Relaxed structures: F-43m ZnS(110) on P-3m1 Tm2O2S(01-11)

4 cells of ZnS(110) on 3 of Tm2O2S(01-11), with [1-11] along [10-1-1]; the film is strained by +3.5% and −4.9% in the plane and −0.3% along its normal. The learned potential PET-MAD placed the film on the substrate, for up to three pairs of terminations. DFT then relaxed up to 6 Å on each side of the interface, with the rest of the substrate held and the rest of the film rigid, and the same atoms of each slab alone.

The interface (42 O, 61 S, 42 Tm and 40 Zn atoms), relaxed in r2SCAN+rVV10:
185
Lattice="5.5582 7.2256 0 -5.5582 7.2256 0 0 0 51.84" pbc="T T F"
O -1.853 4.564 6.786
O 1.853 4.564 6.786
O 0 11.79 6.786
Tm -0.001 3.549 7.429
S -3.704 8.553 7.408
S 0.001 8.553 7.408
S 3.707 8.553 7.408
Tm -1.853 10.774 7.429
Tm 1.852 10.774 7.429
Tm -1.854 6.487 7.82
Tm 1.852 6.487 7.82
Tm -0.001 13.712 7.82
O -3.705 5.514 8.567
O 0 5.514 8.567
O 3.706 5.514 8.567
O 0.001 3.018 9.627
O -1.851 10.243 9.627
O 1.854 10.243 9.627
Tm -3.705 9.243 10.372
Tm 0 9.243 10.372
Tm 3.706 9.243 10.372
S -1.853 7.148 10.568
S 1.853 7.148 10.568
S 0 14.374 10.568
Tm -3.704 5.024 10.725
Tm 0.001 5.024 10.725
Tm 3.707 5.024 10.725
O -1.851 4.013 11.434
O 1.854 4.013 11.434
O 0.002 11.239 11.434
O -3.705 8.801 12.661
O 0 8.801 12.661
O 3.705 8.801 12.661
Tm 0 0.595 13.368
Tm -1.853 7.82 13.368
Tm 1.853 7.82 13.368
S -3.705 5.701 13.511
S 0 5.701 13.511
S 3.705 5.701 13.511
Tm -1.853 3.581 13.655
Tm 1.853 3.581 13.655
Tm 0 10.807 13.655
O 0 2.6 14.362
O -1.853 9.825 14.362
O 1.853 9.825 14.362
O 0 0.151 15.536
O -1.853 7.376 15.536
O 1.853 7.376 15.536
Tm -3.705 6.395 16.243
Tm 0 6.395 16.243
Tm 3.705 6.395 16.243
S -1.853 4.276 16.387
S 1.853 4.276 16.387
S 0 11.501 16.387
Tm 0 2.156 16.53
Tm -1.853 9.382 16.53
Tm 1.853 9.382 16.53
O -3.705 8.4 17.237
O 0 8.4 17.237
O 3.705 8.4 17.237
O -3.705 5.951 18.411
O 0 5.951 18.411
O 3.705 5.951 18.411
Tm -1.853 4.97 19.119
Tm 1.853 4.97 19.119
Tm 0 12.195 19.119
S 0 2.85 19.262
S -1.853 10.076 19.262
S 1.853 10.076 19.262
Tm -3.705 7.956 19.405
Tm 0 7.956 19.405
Tm 3.705 7.956 19.405
O -1.853 6.975 20.113
O 1.853 6.975 20.113
O 0 14.201 20.113
O -1.876 4.514 21.285
O 1.905 4.533 21.293
O -0.022 11.775 21.289
Tm 0.009 3.523 21.954
Tm -1.841 10.791 22.029
Tm 1.837 10.779 21.995
S -3.699 8.641 22.145
S 0.001 8.66 22.136
S 3.702 8.629 22.169
Tm -1.865 6.527 22.288
Tm 1.877 6.526 22.298
Tm -0.006 13.756 22.285
O 0.019 5.532 22.89
O -3.748 5.565 23.001
O 3.741 5.575 23.107
O 0.04 3.01 24.053
O 1.793 10.296 24.119
O -1.831 10.338 24.186
Tm -0.011 9.328 24.835
S -1.808 7.232 24.947
Tm -3.676 9.332 24.863
Tm 3.682 9.384 24.88
Tm -0.026 5.07 24.992
S 1.765 7.22 25.117
Tm -3.634 5.075 25.169
Tm 3.708 5.027 25.312
S 0.012 0.083 25.504
O -1.799 4.137 25.522
O 1.735 4.099 25.76
O 0.05 11.23 25.997
S -2.853 9.119 27.609
S 2.63 9.375 27.585
Zn -4.47 7.447 27.723
Zn 1.632 3.866 27.838
S -3.161 5.613 27.826
Zn 1.599 7.392 27.769
Zn 0.978 11.046 27.807
S 3.011 5.656 27.912
S -0.078 3.853 29.432
S -0.074 7.389 29.428
Zn -1.609 2.103 29.5
Zn -1.584 5.618 29.493
Zn -1.596 9.132 29.557
S -0.152 0.315 29.655
S -0.196 10.957 29.731
Zn 4.134 5.656 29.861
Zn 1.182 3.804 31.42
Zn 1.186 7.45 31.421
S -2.867 5.63 31.459
Zn -4.307 7.441 31.491
S -2.896 9.242 31.471
S 2.677 9.229 31.451
Zn 1.275 11.035 31.512
S 2.599 5.628 31.554
S -0.116 0.208 33.362
Zn -1.55 2.014 33.362
S -0.116 3.821 33.362
Zn -1.55 5.627 33.362
Zn 4.008 5.627 33.362
S -0.116 7.433 33.362
Zn -1.55 9.239 33.362
S -0.116 11.046 33.362
Zn 1.23 3.82 35.255
S -2.895 5.627 35.255
S 2.663 5.627 35.255
Zn -4.329 7.433 35.255
Zn 1.229 7.433 35.255
S -2.895 9.24 35.255
S 2.663 9.24 35.255
Zn 1.229 11.046 35.255
S -0.116 0.208 37.148
Zn -1.55 2.014 37.148
S -0.116 3.821 37.148
Zn -1.55 5.627 37.148
Zn 4.008 5.627 37.148
S -0.116 7.433 37.148
Zn -1.55 9.239 37.148
S -0.116 11.046 37.148
Zn 1.23 3.82 39.041
S -2.895 5.627 39.041
S 2.663 5.627 39.041
Zn -4.329 7.433 39.041
Zn 1.229 7.433 39.041
S -2.895 9.24 39.041
S 2.663 9.24 39.041
Zn 1.229 11.046 39.041
Zn -1.541 2.02 40.902
Zn -1.541 5.633 40.902
Zn 4.017 5.633 40.902
Zn -1.541 9.245 40.902
S -0.099 0.213 40.953
S -0.099 3.826 40.953
S -0.099 7.439 40.953
S -0.099 11.052 40.953
S -2.904 5.637 42.794
S 2.654 5.637 42.794
S -2.904 9.25 42.794
S 2.654 9.25 42.794
Zn 1.212 3.83 42.919
Zn -4.346 7.443 42.919
Zn 1.212 7.443 42.919
Zn 1.212 11.056 42.919
Zn -1.176 2.026 44.243
Zn -1.176 5.639 44.243
Zn -1.176 9.252 44.243
Zn -1.176 12.864 44.243
S -0.032 0.218 44.848
S -0.032 3.831 44.848
S -0.032 7.444 44.848
S -0.032 11.057 44.848

The strained slab of F-43m ZnS(110) alone (40 S and 40 Zn atoms), relaxed in r2SCAN+rVV10:
80
Lattice="5.5582 7.2256 0 -5.5582 7.2256 0 0 0 30.72" pbc="T T F"
S -2.793 5.616 6.712
S 2.766 5.616 6.713
S -2.793 9.229 6.713
S 2.765 9.229 6.713
Zn 1.624 3.811 7.318
Zn -3.935 7.424 7.318
Zn 1.624 7.423 7.318
Zn 1.624 11.036 7.318
Zn -1.548 5.614 8.643
Zn 4.011 5.614 8.643
Zn -1.548 9.227 8.643
Zn 4.011 9.227 8.643
S -0.106 0.195 8.768
S -0.106 3.808 8.769
S -0.107 7.421 8.768
S -0.106 11.034 8.769
S -2.859 5.61 10.611
S 2.699 5.611 10.611
S -2.859 9.223 10.611
S 2.699 9.223 10.611
Zn 1.258 3.804 10.659
Zn -4.3 7.416 10.659
Zn 1.258 7.417 10.659
Zn 1.258 11.029 10.659
S -0.101 0.185 12.522
S -0.101 3.798 12.522
Zn -1.535 5.604 12.522
Zn 4.023 5.604 12.522
S -0.101 7.411 12.522
Zn -1.535 9.217 12.522
Zn 4.023 9.217 12.522
S -0.101 11.024 12.522
Zn 1.244 3.798 14.415
S -2.88 5.604 14.415
S 2.678 5.604 14.415
Zn -4.314 7.411 14.415
Zn 1.244 7.411 14.415
S -2.88 9.217 14.415
S 2.678 9.217 14.415
Zn 1.244 11.023 14.415
S -0.101 0.185 16.308
S -0.101 3.798 16.308
Zn -1.535 5.604 16.308
Zn 4.023 5.604 16.308
S -0.101 7.411 16.308
Zn -1.535 9.217 16.308
Zn 4.023 9.217 16.308
S -0.101 11.024 16.308
Zn 1.244 3.798 18.201
S -2.88 5.604 18.201
S 2.678 5.604 18.201
Zn -4.314 7.411 18.201
Zn 1.244 7.411 18.201
S -2.88 9.217 18.201
S 2.678 9.217 18.201
Zn 1.244 11.023 18.201
S -0.085 0.191 20.113
Zn -1.526 1.997 20.062
S -0.085 3.804 20.113
Zn -1.526 5.61 20.062
Zn 4.032 5.61 20.062
S -0.085 7.417 20.113
Zn -1.526 9.223 20.062
S -0.085 11.029 20.113
S -2.889 5.614 21.954
S 2.669 5.614 21.954
S -2.889 9.227 21.954
S 2.669 9.227 21.954
Zn 1.227 3.808 22.079
Zn -4.331 7.421 22.079
Zn 1.227 7.421 22.079
Zn 1.227 11.033 22.079
Zn -1.161 2.003 23.402
Zn -1.161 5.616 23.402
Zn -1.161 9.229 23.402
Zn -1.161 12.842 23.402
S -0.018 0.196 24.008
S -0.018 3.809 24.008
S -0.018 7.422 24.008
S -0.018 11.034 24.008
